Relaxed structures from a DFT study of SiCl4 adsorbed on amorphous Ta2O5 with 4.7 OH per nm²

They can include metastable forms and reference structures, such as a clean host or a free molecule. Learned potentials proposed many of the starting structures, and made any amorphous part.

A slab (Cl4H12O66SiTa24), relaxed in r2SCAN+rVV10 with the first 49 atoms held:
107
Lattice="11.1278 0 0 -0.443 11.4116 0 0 0 33" pbc="T T F"
H 3.724 9.519 5
H 2.882 7.387 5.176
O 2.842 9.295 5.318
O 2.924 6.495 5.567
H 0.595 9.244 5.573
H 1.855 0.684 6.546
O 0.745 9.534 6.479
H 6.773 5.905 6.679
O 9.882 7.999 6.74
O 7.698 6.181 6.752
O 4.599 10.291 6.785
O 2.536 0.328 7.125
O 4.84 5.154 7.054
Ta 2.679 9.712 7.248
Ta 3.183 6.081 7.387
O 7.596 0.341 7.471
O 9.711 10.951 7.577
H 5.228 4.593 7.747
O 1.61 5.16 7.701
O 10.525 2.332 7.774
O 10.202 5.142 7.752
Ta 9.133 6.652 7.841
O 3.209 7.957 7.753
Ta 5.841 0.005 8.033
O 1.934 2.64 7.963
Ta 10.502 9.309 8.037
O 4.866 1.625 8.154
Ta 9.224 1.087 8.33
Ta 0.371 3.85 8.551
O 7.918 2.576 8.663
O 1.227 9.525 8.707
Ta 3.028 1.444 8.814
O 8.508 8.423 8.819
O 3.427 10.754 8.916
O -0.254 7.551 9.128
O 3.652 5.793 9.381
O 8.093 5.995 9.474
O 5.946 4.169 9.618
O 5.814 10.594 9.649
Ta 7.89 4.029 9.814
O 9.86 3.814 9.904
O 9.649 0.663 10.041
O 5.704 8.032 9.97
O 10.435 9.963 10.014
O 1.763 1.004 10.234
O 3.557 2.826 10.165
O 1.224 3.877 10.188
Ta 7.494 7.897 10.373
O 2.809 8.551 10.393
Ta 0.81 8.425 10.545
Ta 4.326 4.613 10.552
Ta 4.378 9.512 10.609
Ta -0.202 11.401 11.217
O 1.213 6.759 11.402
O 7.702 9.412 11.464
O 3.777 11.215 11.503
O -0.038 2.028 11.569
O 8.01 3.505 11.584
Ta 1.953 2.72 11.717
O 10.192 8.099 11.711
O 0.99 9.976 11.729
O 2.916 4.603 11.947
O 5.368 5.515 11.893
Ta 10.042 3.593 11.971
O 9.955 5.432 11.998
O 7.685 6.824 12
O 4.821 9.003 12.341
O 3.575 2.299 12.684
O 9.708 11.11 12.696
O 1.644 0.867 12.758
O 0.792 3.925 12.843
Ta 1.747 5.846 13.019
Ta 3.495 0.388 13.073
Ta 9.648 7.021 13.083
O 3.063 7.166 13.215
Ta 8.201 10.156 13.157
O 6.713 11.307 13.249
Ta 6.475 5.963 13.334
O 9.396 3.181 13.745
O 0.15 6.682 13.913
O 8.637 8.482 13.962
O 2.912 10.086 14.005
Ta 3.996 8.541 14.146
O 8.326 5.689 14.161
O 6.278 4.303 14.28
O 5.652 7.259 14.278
O 4.847 0.802 14.455
O 2.336 5.277 14.816
Ta 8.022 3.791 14.87
Ta 6.541 0.351 15.069
O 5.42 9.699 15.136
O 7.38 2.045 15.243
O 7.999 10.741 15.18
H 1.901 4.572 15.302
H 6.095 9.099 15.476
Cl 0.166 1.583 15.619
Cl 0.11 9.701 15.71
H 2.957 6.91 15.779
O 3.313 7.818 15.765
H 8.403 10.27 15.913
O 8.562 4.246 16.62
Si 0.83 0.018 16.715
O 6.341 0.172 16.971
Cl 2.792 0.276 17.118
H 8.606 3.65 17.372
H 5.519 10.838 17.44
Cl 10.452 11.352 18.445

A slab (Cl4H12O66SiTa24), relaxed in r2SCAN+rVV10 with the first 49 atoms held:
107
Lattice="11.1278 0 0 -0.443 11.4116 0 0 0 33" pbc="T T F"
H 3.724 9.519 5
H 2.882 7.387 5.176
O 2.842 9.295 5.318
O 2.924 6.495 5.567
H 0.595 9.244 5.573
H 1.855 0.684 6.546
O 0.745 9.534 6.479
H 6.773 5.905 6.679
O 9.882 7.999 6.74
O 7.698 6.181 6.752
O 4.599 10.291 6.785
O 2.536 0.328 7.125
O 4.84 5.154 7.054
Ta 2.679 9.712 7.248
Ta 3.183 6.081 7.387
O 7.596 0.341 7.471
O 9.711 10.951 7.577
H 5.228 4.593 7.747
O 1.61 5.16 7.701
O 10.525 2.332 7.774
O 10.202 5.142 7.752
Ta 9.133 6.652 7.841
O 3.209 7.957 7.753
Ta 5.841 0.005 8.033
O 1.934 2.64 7.963
Ta 10.502 9.309 8.037
O 4.866 1.625 8.154
Ta 9.224 1.087 8.33
Ta 0.371 3.85 8.551
O 7.918 2.576 8.663
O 1.227 9.525 8.707
Ta 3.028 1.444 8.814
O 8.508 8.423 8.819
O 3.427 10.754 8.916
O -0.254 7.551 9.128
O 3.652 5.793 9.381
O 8.093 5.995 9.474
O 5.946 4.169 9.618
O 5.814 10.594 9.649
Ta 7.89 4.029 9.814
O 9.86 3.814 9.904
O 9.649 0.663 10.041
O 5.704 8.032 9.97
O 10.435 9.963 10.014
O 1.763 1.004 10.234
O 3.557 2.826 10.165
O 1.224 3.877 10.188
Ta 7.494 7.897 10.373
O 2.809 8.551 10.393
Ta 0.811 8.429 10.543
Ta 4.328 4.613 10.551
Ta 4.379 9.511 10.612
Ta -0.21 11.404 11.219
O 1.214 6.759 11.396
O 7.702 9.411 11.461
O 3.768 11.204 11.507
O -0.041 2.029 11.562
O 8.009 3.503 11.584
Ta 1.952 2.717 11.714
O 10.194 8.099 11.71
O 0.987 9.98 11.731
O 5.366 5.525 11.888
Ta 10.041 3.594 11.975
O 2.921 4.593 11.95
O 9.943 5.432 11.996
O 7.686 6.825 12.001
O 4.825 8.994 12.342
O 3.572 2.282 12.674
O 9.692 11.11 12.691
O 1.624 0.869 12.773
O 0.79 3.928 12.837
Ta 1.749 5.844 13.007
Ta 3.473 0.374 13.074
Ta 9.644 7.024 13.08
O 3.081 7.147 13.199
Ta 8.184 10.159 13.16
O 6.671 11.284 13.237
Ta 6.474 5.965 13.332
O 9.403 3.171 13.751
O 0.151 6.673 13.892
O 8.626 8.485 13.958
O 2.906 10.062 13.993
Ta 3.996 8.525 14.144
O 8.324 5.684 14.162
O 6.273 4.299 14.261
O 5.653 7.252 14.291
O 4.806 0.785 14.472
O 2.315 5.3 14.825
Ta 8.016 3.784 14.857
Ta 6.517 0.347 15.059
O 7.344 2.048 15.216
O 5.404 9.691 15.152
O 7.981 10.774 15.159
H 1.814 4.657 15.334
H 6.086 9.102 15.498
Cl 0.237 9.755 15.544
H 2.933 6.878 15.732
O 3.279 7.794 15.748
H 8.407 10.395 15.937
O 8.552 4.214 16.617
O 6.369 0.177 16.967
Cl 10.452 6.913 17.027
Si -0.215 8.857 17.287
H 8.426 3.663 17.393
H 5.537 10.851 17.439
Cl 9.261 9.789 18.071
Cl 1.303 9.053 18.601

A slab (Cl4H12O66SiTa24), relaxed in r2SCAN+rVV10 with the first 49 atoms held:
107
Lattice="11.1278 0 0 -0.443 11.4116 0 0 0 33" pbc="T T F"
H 3.724 9.519 5
H 2.882 7.387 5.176
O 2.842 9.295 5.318
O 2.924 6.495 5.567
H 0.595 9.244 5.573
H 1.855 0.684 6.546
O 0.745 9.534 6.479
H 6.773 5.905 6.679
O 9.882 7.999 6.74
O 7.698 6.181 6.752
O 4.599 10.291 6.785
O 2.536 0.328 7.125
O 4.84 5.154 7.054
Ta 2.679 9.712 7.248
Ta 3.183 6.081 7.387
O 7.596 0.341 7.471
O 9.711 10.951 7.577
H 5.228 4.593 7.747
O 1.61 5.16 7.701
O 10.525 2.332 7.774
O 10.202 5.142 7.752
Ta 9.133 6.652 7.841
O 3.209 7.957 7.753
Ta 5.841 0.005 8.033
O 1.934 2.64 7.963
Ta 10.502 9.309 8.037
O 4.866 1.625 8.154
Ta 9.224 1.087 8.33
Ta 0.371 3.85 8.551
O 7.918 2.576 8.663
O 1.227 9.525 8.707
Ta 3.028 1.444 8.814
O 8.508 8.423 8.819
O 3.427 10.754 8.916
O -0.254 7.551 9.128
O 3.652 5.793 9.381
O 8.093 5.995 9.474
O 5.946 4.169 9.618
O 5.814 10.594 9.649
Ta 7.89 4.029 9.814
O 9.86 3.814 9.904
O 9.649 0.663 10.041
O 5.704 8.032 9.97
O 10.435 9.963 10.014
O 1.763 1.004 10.234
O 3.557 2.826 10.165
O 1.224 3.877 10.188
Ta 7.494 7.897 10.373
O 2.809 8.551 10.393
Ta 0.81 8.425 10.545
Ta 4.326 4.613 10.552
Ta 4.378 9.512 10.609
Ta -0.202 11.401 11.217
O 1.212 6.759 11.402
O 7.701 9.412 11.464
O 3.777 11.215 11.503
O -0.038 2.028 11.569
O 8.01 3.505 11.584
Ta 1.953 2.72 11.717
O 10.191 8.099 11.71
O 0.99 9.976 11.729
O 2.916 4.603 11.947
O 5.367 5.516 11.893
Ta 10.042 3.593 11.971
O 9.954 5.432 11.998
O 7.684 6.824 12
O 4.821 9.002 12.341
O 3.575 2.299 12.684
O 9.708 11.11 12.696
O 1.644 0.867 12.759
O 0.791 3.925 12.843
Ta 1.747 5.846 13.019
Ta 3.495 0.387 13.073
Ta 9.647 7.021 13.082
O 3.063 7.165 13.215
Ta 8.201 10.156 13.157
O 6.713 11.309 13.248
Ta 6.475 5.962 13.334
O 9.395 3.18 13.744
O 0.15 6.682 13.912
O 8.635 8.481 13.961
O 2.912 10.085 14.005
Ta 3.996 8.54 14.146
O 8.326 5.689 14.161
O 6.277 4.303 14.28
O 5.652 7.258 14.279
O 4.847 0.801 14.455
O 2.333 5.277 14.816
Ta 8.022 3.791 14.87
Ta 6.54 0.351 15.069
O 5.421 9.699 15.135
O 7.379 2.045 15.244
O 7.999 10.742 15.179
H 1.894 4.574 15.302
H 6.098 9.098 15.472
Cl 0.137 1.58 15.614
Cl 0.111 9.7 15.694
H 2.957 6.909 15.78
O 3.314 7.817 15.765
H 8.403 10.27 15.913
O 8.564 4.246 16.619
Si 0.813 0.017 16.703
O 6.342 0.171 16.97
Cl 2.774 0.292 17.108
H 8.606 3.651 17.372
H 5.523 10.836 17.441
Cl 10.435 11.334 18.432

A slab (Cl4H12O66SiTa24), relaxed in r2SCAN+rVV10 with the first 49 atoms held:
107
Lattice="11.1278 0 0 -0.443 11.4116 0 0 0 33" pbc="T T F"
H 3.724 9.519 5
H 2.882 7.387 5.176
O 2.842 9.295 5.318
O 2.924 6.495 5.567
H 0.595 9.244 5.573
H 1.855 0.684 6.546
O 0.745 9.534 6.479
H 6.773 5.905 6.679
O 9.882 7.999 6.74
O 7.698 6.181 6.752
O 4.599 10.291 6.785
O 2.536 0.328 7.125
O 4.84 5.154 7.054
Ta 2.679 9.712 7.248
Ta 3.183 6.081 7.387
O 7.596 0.341 7.471
O 9.711 10.951 7.577
H 5.228 4.593 7.747
O 1.61 5.16 7.701
O 10.525 2.332 7.774
O 10.202 5.142 7.752
Ta 9.133 6.652 7.841
O 3.209 7.957 7.753
Ta 5.841 0.005 8.033
O 1.934 2.64 7.963
Ta 10.502 9.309 8.037
O 4.866 1.625 8.154
Ta 9.224 1.087 8.33
Ta 0.371 3.85 8.551
O 7.918 2.576 8.663
O 1.227 9.525 8.707
Ta 3.028 1.444 8.814
O 8.508 8.423 8.819
O 3.427 10.754 8.916
O -0.254 7.551 9.128
O 3.652 5.793 9.381
O 8.093 5.995 9.474
O 5.946 4.169 9.618
O 5.814 10.594 9.649
Ta 7.89 4.029 9.814
O 9.86 3.814 9.904
O 9.649 0.663 10.041
O 5.704 8.032 9.97
O 10.435 9.963 10.014
O 1.763 1.004 10.234
O 3.557 2.826 10.165
O 1.224 3.877 10.188
Ta 7.494 7.897 10.373
O 2.809 8.551 10.393
Ta 0.811 8.429 10.543
Ta 4.328 4.613 10.552
Ta 4.379 9.511 10.612
Ta -0.21 11.403 11.219
O 1.214 6.758 11.395
O 7.702 9.411 11.461
O 3.769 11.205 11.507
O -0.041 2.029 11.562
O 8.009 3.502 11.584
Ta 1.952 2.717 11.714
O 10.193 8.099 11.709
O 0.987 9.979 11.731
O 2.921 4.594 11.95
O 5.366 5.524 11.889
Ta 10.041 3.593 11.975
O 9.944 5.431 11.996
O 7.685 6.825 12.002
O 4.826 8.994 12.341
O 3.573 2.284 12.674
O 9.693 11.11 12.691
O 1.626 0.869 12.773
O 0.79 3.928 12.837
Ta 1.749 5.844 13.007
Ta 3.476 0.376 13.074
Ta 9.644 7.024 13.079
O 3.08 7.149 13.199
Ta 8.184 10.159 13.16
O 6.671 11.285 13.237
Ta 6.474 5.964 13.332
O 9.403 3.171 13.751
O 0.151 6.673 13.892
O 8.626 8.485 13.958
O 2.909 10.064 13.992
Ta 3.997 8.526 14.144
O 8.325 5.684 14.162
O 6.274 4.3 14.263
O 5.653 7.252 14.291
O 4.808 0.787 14.472
O 2.317 5.299 14.824
Ta 8.018 3.784 14.858
Ta 6.518 0.347 15.06
O 7.346 2.049 15.219
O 5.406 9.692 15.152
O 7.983 10.775 15.159
H 1.822 4.651 15.33
H 6.087 9.102 15.498
Cl 0.236 9.773 15.52
H 2.932 6.881 15.733
O 3.277 7.796 15.748
H 8.41 10.398 15.937
O 8.557 4.217 16.617
O 6.369 0.176 16.968
Cl 10.519 6.929 17.037
Si -0.184 8.884 17.275
H 8.436 3.666 17.394
H 5.536 10.849 17.439
Cl 9.282 9.793 18.062
Cl 1.34 9.124 18.574

A slab (Cl4H12O66SiTa24), relaxed in r2SCAN+rVV10 with the first 49 atoms held:
107
Lattice="11.1278 0 0 -0.443 11.4116 0 0 0 33" pbc="T T F"
H 3.724 9.519 5
H 2.882 7.387 5.176
O 2.842 9.295 5.318
O 2.924 6.495 5.567
H 0.595 9.244 5.573
H 1.855 0.684 6.546
O 0.745 9.534 6.479
H 6.773 5.905 6.679
O 9.882 7.999 6.74
O 7.698 6.181 6.752
O 4.599 10.291 6.785
O 2.536 0.328 7.125
O 4.84 5.154 7.054
Ta 2.679 9.712 7.248
Ta 3.183 6.081 7.387
O 7.596 0.341 7.471
O 9.711 10.951 7.577
H 5.228 4.593 7.747
O 1.61 5.16 7.701
O 10.525 2.332 7.774
O 10.202 5.142 7.752
Ta 9.133 6.652 7.841
O 3.209 7.957 7.753
Ta 5.841 0.005 8.033
O 1.934 2.64 7.963
Ta 10.502 9.309 8.037
O 4.866 1.625 8.154
Ta 9.224 1.087 8.33
Ta 0.371 3.85 8.551
O 7.918 2.576 8.663
O 1.227 9.525 8.707
Ta 3.028 1.444 8.814
O 8.508 8.423 8.819
O 3.427 10.754 8.916
O -0.254 7.551 9.128
O 3.652 5.793 9.381
O 8.093 5.995 9.474
O 5.946 4.169 9.618
O 5.814 10.594 9.649
Ta 7.89 4.029 9.814
O 9.86 3.814 9.904
O 9.649 0.663 10.041
O 5.704 8.032 9.97
O 10.435 9.963 10.014
O 1.763 1.004 10.234
O 3.557 2.826 10.165
O 1.224 3.877 10.188
Ta 7.494 7.897 10.373
O 2.809 8.551 10.393
Ta 0.806 8.475 10.524
Ta 4.335 4.613 10.55
Ta 4.379 9.513 10.597
Ta 0.213 0.009 11.239
O 1.263 6.729 11.323
O 7.708 9.381 11.483
O 3.8 11.162 11.538
O -0.039 2.033 11.558
O 8.013 3.524 11.592
Ta 1.97 2.693 11.716
O 10.284 8.069 11.741
O 1.001 10.002 11.706
O 5.389 5.521 11.864
Ta 10.037 3.585 11.992
O 2.938 4.57 11.964
O 10.022 5.423 11.985
O 7.724 6.808 11.988
O 4.8 8.921 12.337
O 3.588 2.246 12.653
O 9.685 11.112 12.697
O 1.62 0.868 12.775
O 0.819 3.902 12.863
Ta 1.679 5.841 12.874
Ta 3.474 0.341 13.102
Ta 9.655 7.004 13.101
Ta 8.176 10.161 13.208
O 6.66 11.271 13.218
Ta 6.507 5.927 13.322
O 3.027 7.025 13.336
O 9.414 3.155 13.756
O 0.18 6.606 13.922
O 8.657 8.451 13.924
O 2.882 9.976 13.911
O 8.341 5.651 14.13
Ta 4.049 8.504 14.104
O 6.287 4.252 14.219
O 5.588 7.135 14.288
O 4.762 0.723 14.501
Ta 7.995 3.715 14.871
O 2.329 5.095 14.925
Ta 6.506 0.257 15.087
O 5.392 9.613 15.076
O 7.339 1.981 15.192
O 7.948 10.644 15.179
H 2.69 5.835 15.447
H 1.689 4.645 15.488
O 3.193 7.915 15.8
H 5.952 9.105 15.784
H 7.998 9.936 15.886
Cl 0.547 9.299 16.227
O 8.532 4.229 16.586
O 6.409 -0.001 16.937
H 8.453 5.084 17.025
Si 2.191 8.355 16.965
Cl 7.16 8.531 17.085
H 6.225 10.617 17.442
Cl 1.562 6.649 17.904
Cl 3.106 9.563 18.299
